Relaxed structures: Pm-3m YB6(110) on Pnma GdAlO3(100)

3 cells of YB6(110) on 2 of GdAlO3(100), with [1-11] along [010]; the film is strained by +4.6% and +4.2% in the plane and −3.2% along its normal. The learned potential PET-MAD placed the film on the substrate, for up to three pairs of terminations. DFT then relaxed up to 6 Å on each side of the interface, with the rest of the substrate held and the rest of the film rigid, and the same atoms of each slab alone.

The interface (28 Al, 72 B, 28 Gd, 84 O and 12 Y atoms), relaxed in r2SCAN+rVV10:
224
Lattice="0 7.4027 0 -10.4287 0 0 0 0 43.2" pbc="T T F"
O -6.869 0.119 6.965
O -1.654 0.119 6.965
O -6.869 3.584 6.962
O -1.655 3.584 6.962
Gd -7.657 5.554 7.645
Gd -2.443 5.554 7.645
O -9.993 1.851 7.696
O -4.779 1.851 7.696
O -5.447 5.552 7.918
O -0.232 5.552 7.918
Al -5.338 0.094 7.963
Al -0.124 0.094 7.963
Gd -7.784 1.854 8.022
Gd -2.57 1.854 8.022
Al -5.339 3.608 7.961
Al -0.125 3.608 7.961
O -8.92 3.995 8.905
O -3.705 3.995 8.905
O -8.919 7.107 8.907
O -3.705 7.107 8.907
O -6.265 0.312 9.509
O -1.051 0.312 9.509
O -6.267 3.387 9.506
O -1.053 3.387 9.506
Gd -10.316 5.552 10.243
Gd -5.101 5.552 10.243
O -8.257 1.851 10.403
O -3.042 1.851 10.403
Al -7.825 0.015 10.498
Al -2.61 0.015 10.498
Al -7.824 3.687 10.498
Al -2.61 3.687 10.498
O -7.402 5.552 10.579
O -2.187 5.552 10.579
Gd -5.258 1.851 10.804
Gd -0.043 1.851 10.804
O -9.33 4.015 11.616
O -4.116 4.015 11.616
O -9.33 7.088 11.617
O -4.116 7.088 11.617
O -6.751 0.315 12.069
O -1.537 0.315 12.069
O -6.75 3.385 12.068
O -1.536 3.385 12.068
Gd -7.871 5.552 12.934
Gd -2.657 5.552 12.934
Al -5.214 0 13.149
Al 0 0 13.149
O -10.032 1.851 13.068
O -4.817 1.851 13.068
Al -5.214 3.701 13.149
Al 0 3.701 13.149
O -5.611 5.552 13.231
O -0.397 5.552 13.231
Gd -7.772 1.851 13.365
Gd -2.558 1.851 13.365
O -8.94 4.001 14.279
O -3.725 4.001 14.279
O -8.94 7.103 14.279
O -3.725 7.103 14.279
O -6.332 0.3 14.659
O -1.118 0.3 14.659
O -6.332 3.401 14.659
O -1.118 3.401 14.659
Gd -10.379 5.552 15.573
Gd -5.165 5.552 15.573
O -8.218 1.851 15.707
O -3.004 1.851 15.707
Al -7.822 0 15.789
Al -2.607 0 15.789
Al -7.822 3.701 15.789
Al -2.607 3.701 15.789
O -7.425 5.552 15.87
O -2.21 5.552 15.87
Gd -5.264 1.851 16.004
Gd -0.05 1.851 16.004
O -9.311 4.001 16.919
O -4.096 4.001 16.919
O -9.311 7.103 16.919
O -4.096 7.103 16.919
O -6.704 0.3 17.298
O -1.489 0.3 17.298
O -6.704 3.401 17.298
O -1.489 3.401 17.298
Gd -7.871 5.552 18.212
Gd -2.657 5.552 18.212
O -10.032 1.851 18.346
O -4.817 1.851 18.346
Al -5.214 0 18.428
Al 0 0 18.428
Al -5.214 3.701 18.428
Al 0 3.701 18.428
O -5.611 5.552 18.509
O -0.397 5.552 18.509
Gd -7.772 1.851 18.643
Gd -2.558 1.851 18.643
O -3.712 3.991 19.54
O -8.927 7.101 19.546
O -3.698 7.118 19.521
O -8.938 3.998 19.561
O -6.336 0.305 19.959
O -1.089 0.286 19.969
O -6.343 3.399 19.96
O -1.102 3.429 19.961
Gd -10.381 5.543 20.795
Gd -5.181 5.539 20.842
O -8.252 1.849 21.024
O -2.932 1.853 20.975
Al -2.591 0.002 21.059
Al -7.845 3.703 21.107
Al -2.595 3.706 21.083
Al -7.838 7.394 21.085
O -7.439 5.547 21.158
O -2.221 5.557 21.169
Gd -5.239 1.864 21.283
Gd -0.098 1.881 21.345
O -4.121 3.92 22.104
O -4.12 7.172 22.054
O -9.368 4.044 22.218
O -9.361 7.065 22.172
O -1.517 0.245 22.692
O -6.741 0.273 22.655
O -6.748 3.409 22.664
O -1.499 3.48 22.685
O -5.494 5.549 23.528
Gd -2.739 5.569 23.512
Al -5.119 7.363 23.534
Al -5.157 3.72 23.617
Gd -7.766 5.537 23.559
Al -10.388 7.339 23.649
O -10.184 1.849 23.655
O -4.976 1.845 23.665
Al -10.365 3.754 23.785
Gd -7.888 1.798 23.998
Gd -2.546 1.876 24.109
O -0.514 5.596 24.175
O -3.653 3.836 24.624
O -8.769 3.842 24.745
O -8.879 7.243 24.658
O -3.686 7.325 24.663
B -9.01 0.308 26.084
B -3.214 3.952 26.059
B -1.784 3.017 26.321
B -0.007 1.105 26.424
B -6.793 6.309 26.542
Y -4.655 0.422 26.636
B -5.511 5.351 26.597
Y -0.918 5.606 26.625
Y -7.666 3.778 26.708
B -7.411 0.513 26.872
B -1.559 1.344 26.893
B -3.847 5.266 26.958
B -4.915 3.855 27.056
B -0.384 2.695 27.178
B -8.36 6.403 27.154
B -2.235 0.332 28.112
B -6.72 1.436 28.139
B -5.573 2.804 28.181
B -3.167 6.207 28.187
B -10.081 3.76 28.252
B -9.109 5.377 28.256
Y -2.787 3.154 28.848
B -3.749 0.298 29.077
Y -9.34 1.082 29.058
B -5.147 1.311 29.061
B -7.144 2.873 29.13
B -0.235 5.279 29.118
B -1.639 6.282 29.083
B -8.537 3.875 29.152
Y -6.238 5.706 29.226
B -2.175 0.353 29.884
B -6.672 1.361 29.928
B -3.18 6.287 29.939
B -5.612 2.767 29.956
B -10.114 3.835 29.988
B -9.148 5.28 30.005
B -7.38 0.334 31.006
B -1.457 1.373 30.983
B -0.421 2.789 31.011
B -4.902 3.81 31.01
B -3.899 5.263 31.004
B -8.407 6.31 31.019
B -8.927 0.349 31.879
B -10.322 1.344 31.882
B -1.974 2.817 31.879
B -3.369 3.811 31.882
B -5.451 5.285 31.879
B -6.845 6.279 31.882
Y -4.271 1.139 31.999
Y -7.747 3.607 31.999
Y -0.795 6.074 31.999
B -7.377 0.34 32.728
B -0.425 2.807 32.728
B -3.901 5.275 32.728
B -1.443 1.37 32.751
B -4.919 3.838 32.751
B -8.395 6.305 32.751
B -2.171 0.343 33.812
B -6.652 1.385 33.781
B -5.647 2.811 33.812
B -10.128 3.853 33.781
B -9.123 5.278 33.812
B -3.176 6.32 33.781
B -3.717 0.36 34.658
B -5.114 1.357 34.66
B -7.193 2.828 34.658
B -8.59 3.825 34.66
B -0.24 5.295 34.658
B -1.638 6.292 34.66
Y -9.589 0.935 34.821
Y -2.637 3.403 34.821
Y -6.113 5.871 34.821
B -2.188 0.319 35.586
B -6.652 1.391 35.572
B -5.664 2.787 35.586
B -10.129 3.858 35.572
B -9.14 5.254 35.586
B -3.176 6.326 35.572
B -7.473 0.231 36.316
B -1.369 1.489 36.313
B -0.52 2.699 36.316
B -4.845 3.956 36.313
B -3.997 5.166 36.316
B -8.321 6.424 36.313

The strained slab of Pm-3m YB6(110) alone (72 B and 12 Y atoms), relaxed in r2SCAN+rVV10:
84
Lattice="0 7.4027 0 -10.4287 0 0 0 0 23.04" pbc="T T F"
B -9.039 0.249 6.59
B -10.321 1.168 6.591
B -2.086 2.717 6.59
B -3.369 3.636 6.591
B -5.563 5.185 6.59
B -6.845 6.103 6.591
Y -4.217 1.068 6.707
Y -7.694 3.535 6.707
Y -0.741 6.003 6.707
B -1.519 1.197 6.99
B -4.995 3.664 6.99
B -8.471 6.132 6.99
B -7.407 0.232 7.072
B -0.455 2.7 7.072
B -3.931 5.167 7.072
B -2.199 0.239 8.242
B -6.708 1.233 8.235
B -5.675 2.707 8.242
B -10.184 3.7 8.235
B -9.151 5.174 8.242
B -3.232 6.168 8.235
B -3.738 0.257 9.16
Y -9.478 1.015 9.163
B -5.137 1.259 9.161
B -7.214 2.725 9.16
Y -2.525 3.483 9.163
B -8.614 3.726 9.161
B -0.261 5.193 9.16
Y -6.001 5.95 9.163
B -1.661 6.194 9.161
B -2.187 0.252 9.991
B -6.689 1.268 9.997
B -5.663 2.719 9.991
B -10.166 3.736 9.997
B -9.139 5.187 9.991
B -3.213 6.203 9.997
B -7.405 0.251 11.071
B -1.466 1.28 11.052
B -0.452 2.718 11.071
B -4.942 3.748 11.052
B -3.929 5.186 11.071
B -8.418 6.215 11.052
B -8.951 0.269 11.933
B -10.345 1.264 11.936
B -1.998 2.737 11.933
B -3.393 3.731 11.936
B -5.475 5.204 11.933
B -6.869 6.199 11.936
Y -4.295 1.059 12.053
Y -7.771 3.527 12.053
Y -0.819 5.994 12.053
B -7.401 0.26 12.782
B -1.466 1.29 12.805
B -0.448 2.727 12.782
B -4.943 3.758 12.805
B -3.925 5.195 12.782
B -8.419 6.225 12.805
B -6.676 1.305 13.835
B -10.152 3.772 13.835
B -3.199 6.24 13.835
B -2.195 0.263 13.866
B -5.671 2.731 13.866
B -9.147 5.198 13.866
B -3.741 0.28 14.712
B -5.138 1.277 14.714
B -7.217 2.748 14.712
B -8.614 3.744 14.714
B -0.264 5.215 14.712
B -1.662 6.212 14.714
Y -9.613 0.855 14.875
Y -2.661 3.323 14.875
Y -6.137 5.79 14.875
B -2.212 0.239 15.639
B -6.676 1.311 15.626
B -5.688 2.707 15.639
B -10.152 3.778 15.626
B -9.164 5.174 15.639
B -3.2 6.246 15.626
B -7.497 0.151 16.37
B -1.393 1.409 16.367
B -0.544 2.619 16.37
B -4.869 3.876 16.367
B -4.02 5.086 16.37
B -8.345 6.344 16.367

The interface (28 Al, 72 B, 28 Gd, 84 O and 12 Y atoms), relaxed in r2SCAN+rVV10:
224
Lattice="0 7.4027 0 -10.4287 0 0 0 0 43.2" pbc="T T F"
O -6.869 0.119 7.12
O -1.654 0.119 7.12
O -6.869 3.584 7.118
O -1.655 3.584 7.118
Gd -7.657 5.554 7.8
Gd -2.443 5.554 7.8
O -9.993 1.851 7.851
O -4.779 1.851 7.851
Al -5.338 0.094 8.118
Al -0.124 0.094 8.118
Al -5.339 3.608 8.117
Al -0.125 3.608 8.117
O -5.447 5.552 8.074
O -0.232 5.552 8.074
Gd -7.784 1.854 8.177
Gd -2.57 1.854 8.177
O -8.92 3.995 9.061
O -3.705 3.995 9.061
O -8.919 7.107 9.062
O -3.705 7.107 9.062
O -6.265 0.312 9.664
O -1.051 0.312 9.664
O -6.267 3.387 9.662
O -1.053 3.387 9.662
Gd -10.316 5.552 10.398
Gd -5.101 5.552 10.398
O -8.257 1.851 10.558
O -3.042 1.851 10.558
Al -7.825 0.015 10.653
Al -2.61 0.015 10.653
Al -7.824 3.687 10.654
Al -2.61 3.687 10.654
O -7.402 5.552 10.735
O -2.187 5.552 10.735
Gd -5.258 1.851 10.959
Gd -0.043 1.851 10.959
O -9.33 4.015 11.772
O -4.116 4.015 11.772
O -9.33 7.088 11.772
O -4.116 7.088 11.772
O -6.751 0.315 12.225
O -1.537 0.315 12.225
O -6.75 3.385 12.223
O -1.536 3.385 12.223
Gd -7.871 5.552 13.089
Gd -2.657 5.552 13.089
O -10.032 1.851 13.223
O -4.817 1.851 13.223
Al -5.214 0 13.305
Al 0 0 13.305
Al -5.214 3.701 13.305
Al 0 3.701 13.305
O -5.611 5.552 13.387
O -0.397 5.552 13.387
Gd -7.772 1.851 13.52
Gd -2.558 1.851 13.52
O -8.94 4.001 14.435
O -3.725 4.001 14.435
O -8.94 7.103 14.435
O -3.725 7.103 14.435
O -6.332 0.3 14.814
O -1.118 0.3 14.814
O -6.332 3.401 14.814
O -1.118 3.401 14.814
Gd -10.379 5.552 15.729
Gd -5.165 5.552 15.729
Al -7.822 0 15.944
Al -2.607 0 15.944
O -8.218 1.851 15.862
O -3.004 1.851 15.862
Al -7.822 3.701 15.944
Al -2.607 3.701 15.944
O -7.425 5.552 16.026
O -2.21 5.552 16.026
Gd -5.264 1.851 16.159
Gd -0.05 1.851 16.159
O -9.311 4.001 17.074
O -4.096 4.001 17.074
O -9.311 7.103 17.074
O -4.096 7.103 17.074
O -6.704 0.3 17.453
O -1.489 0.3 17.453
O -6.704 3.401 17.453
O -1.489 3.401 17.453
Gd -7.871 5.552 18.368
Gd -2.657 5.552 18.368
O -10.032 1.851 18.501
O -4.817 1.851 18.501
Al -5.214 0 18.583
Al 0 0 18.583
Al -5.214 3.701 18.583
Al 0 3.701 18.583
O -5.611 5.552 18.665
O -0.397 5.552 18.665
Gd -7.772 1.851 18.798
Gd -2.558 1.851 18.798
O -8.922 4.001 19.686
O -3.704 4.003 19.701
O -8.934 7.102 19.704
O -3.695 7.102 19.678
O -6.324 0.295 20.128
O -1.109 0.279 20.133
O -6.322 3.406 20.127
O -1.103 3.418 20.146
Gd -5.148 5.541 20.953
Gd -10.406 5.564 20.968
O -8.214 1.848 21.107
O -2.991 1.851 21.137
Al -7.838 0.017 21.243
Al -2.617 0.012 21.238
Al -7.838 3.685 21.223
Al -2.607 3.686 21.275
O -7.406 5.554 21.29
O -2.237 5.553 21.389
Gd -0.055 1.83 21.506
Gd -5.288 1.85 21.484
O -4.184 7.178 22.209
O -4.16 3.932 22.281
O -9.348 4.011 22.259
O -9.347 7.094 22.317
O -6.786 0.314 22.907
O -1.507 0.316 22.871
O -6.811 3.39 22.888
O -1.51 3.364 22.901
Gd -7.835 5.552 23.578
Al -10.338 3.762 23.746
Al -5.147 7.308 23.738
O -9.953 1.865 23.793
Al -5.183 3.756 23.77
Gd -2.601 5.617 23.754
O -5.03 1.857 23.873
O -5.616 5.534 23.853
Al -10.336 7.368 23.884
O -0.38 5.55 23.967
Gd -2.714 1.743 24.297
Gd -7.749 1.88 24.489
O -3.709 7.233 24.746
O -3.641 3.859 24.827
O -8.904 3.978 24.862
O -8.753 7.221 24.909
B -4.259 3.642 26.122
B -8.773 4.773 26.115
B -8.349 6.398 26.113
B -5.381 2.479 26.283
B -1.056 1.27 26.393
B -1.812 7.376 26.422
B -6.195 1.3 27.103
B -0.167 2.431 27.16
B -3.702 4.762 27.242
B -2.671 6.194 27.176
B -7.327 7.3 27.152
B -9.508 3.826 27.298
B -4.252 6.225 28.02
B -5.676 7.219 27.999
B -7.713 1.345 28.095
Y -3.373 1.524 28.115
B -9.097 2.329 28.116
B -0.706 3.835 28.077
Y -6.803 4.522 28.08
B -2.145 4.789 28.085
Y -10.134 7.07 28.103
B -6.146 1.303 28.887
B -7.191 7.271 28.911
B -0.216 2.367 28.95
B -9.627 3.786 28.995
B -3.697 4.804 28.969
B -2.719 6.237 28.957
B -0.967 1.326 30.008
B -5.441 2.329 29.999
B -4.432 3.772 30.009
B -8.915 4.818 30.038
B -7.901 6.258 30.009
B -1.986 7.283 30.018
B -2.505 1.336 30.894
Y -8.276 1.918 30.909
B -3.901 2.323 30.881
B -5.976 3.799 30.878
Y -1.453 4.279 30.889
B -7.363 4.801 30.889
B -9.448 6.278 30.885
Y -4.933 6.705 30.903
B -0.423 7.27 30.879
B -0.958 1.308 31.759
B -5.448 2.335 31.757
B -4.434 3.776 31.759
B -8.924 4.803 31.757
B -7.91 6.243 31.759
B -1.972 7.27 31.757
B -6.167 1.306 32.827
B -0.239 2.322 32.829
B -9.643 3.773 32.827
B -3.716 4.79 32.829
B -2.691 6.241 32.827
B -7.192 7.257 32.829
Y -3.012 2.111 33.583
Y -6.488 4.579 33.583
Y -9.965 7.046 33.583
B -7.717 1.317 33.656
B -9.113 2.313 33.652
B -0.764 3.785 33.656
B -2.16 4.78 33.652
B -4.24 6.252 33.656
B -5.636 7.248 33.652
B -6.19 1.272 34.574
B -0.255 2.302 34.598
B -9.666 3.74 34.574
B -3.731 4.769 34.598
B -2.713 6.207 34.574
B -7.207 7.237 34.598
B -0.981 1.251 35.693
B -4.457 3.718 35.693
B -7.934 6.186 35.693
B -5.505 2.24 35.798
B -8.981 4.707 35.798
B -2.029 7.175 35.798
Y -8.171 2.174 36.053
Y -1.219 4.641 36.053
Y -4.695 7.109 36.053
B -2.593 1.314 36.165
B -3.862 2.221 36.166
B -6.069 3.781 36.165
B -7.338 4.688 36.166
B -9.545 6.249 36.165
B -0.385 7.156 36.166

The strained slab of Pm-3m YB6(110) alone (72 B and 12 Y atoms), relaxed in r2SCAN+rVV10:
84
Lattice="0 7.4027 0 -10.4287 0 0 0 0 23.04" pbc="T T F"
B -1.978 0.02 6.621
B -1.11 1.242 6.599
B -5.454 2.488 6.621
B -4.586 3.71 6.599
B -8.93 4.955 6.622
B -8.063 6.177 6.599
B -6.252 1.33 7.388
B -0.297 2.382 7.376
B -9.729 3.798 7.388
B -3.773 4.85 7.376
B -2.776 6.266 7.388
B -7.249 7.317 7.376
Y -3.219 1.974 8.127
Y -6.695 4.442 8.127
Y -10.172 6.909 8.127
B -7.789 1.353 8.296
B -9.19 2.349 8.295
B -0.837 3.821 8.296
B -2.237 4.817 8.295
B -4.313 6.288 8.296
B -5.713 7.284 8.295
B -6.242 1.336 9.15
B -0.313 2.357 9.152
B -9.719 3.804 9.15
B -3.79 4.824 9.152
B -2.766 6.271 9.15
B -7.266 7.291 9.152
B -1.035 1.331 10.233
B -5.527 2.363 10.231
B -4.511 3.799 10.233
B -9.003 4.831 10.231
B -7.988 6.266 10.233
B -2.051 7.298 10.231
B -2.583 1.35 11.098
Y -8.4 1.945 11.064
B -3.981 2.345 11.098
B -6.059 3.818 11.098
Y -1.448 4.412 11.064
B -7.457 4.812 11.098
B -9.535 6.285 11.098
Y -4.924 6.88 11.064
B -0.505 7.28 11.098
B -1.043 1.325 11.973
B -5.533 2.352 11.971
B -4.519 3.793 11.973
B -9.009 4.82 11.971
B -7.995 6.26 11.973
B -2.057 7.287 11.971
B -6.252 1.322 13.041
B -0.324 2.339 13.043
B -9.728 3.79 13.041
B -3.8 4.806 13.043
B -2.776 6.257 13.041
B -7.277 7.274 13.043
Y -3.097 2.128 13.797
Y -6.573 4.595 13.797
Y -10.05 7.063 13.797
B -7.802 1.334 13.869
B -9.197 2.329 13.865
B -0.849 3.801 13.869
B -2.245 4.797 13.865
B -4.325 6.269 13.869
B -5.721 7.265 13.865
B -6.275 1.289 14.787
B -0.34 2.319 14.812
B -9.751 3.756 14.787
B -3.816 4.786 14.812
B -2.799 6.224 14.787
B -7.292 7.254 14.812
B -1.066 1.268 15.907
B -4.542 3.735 15.907
B -8.018 6.203 15.907
B -5.59 2.256 16.012
B -9.066 4.724 16.012
B -2.114 7.191 16.012
Y -8.256 2.191 16.267
Y -1.304 4.658 16.267
Y -4.78 7.126 16.267
B -2.678 1.331 16.379
B -3.947 2.237 16.379
B -6.154 3.798 16.379
B -7.423 4.705 16.379
B -9.63 6.266 16.379
B -0.47 7.172 16.379
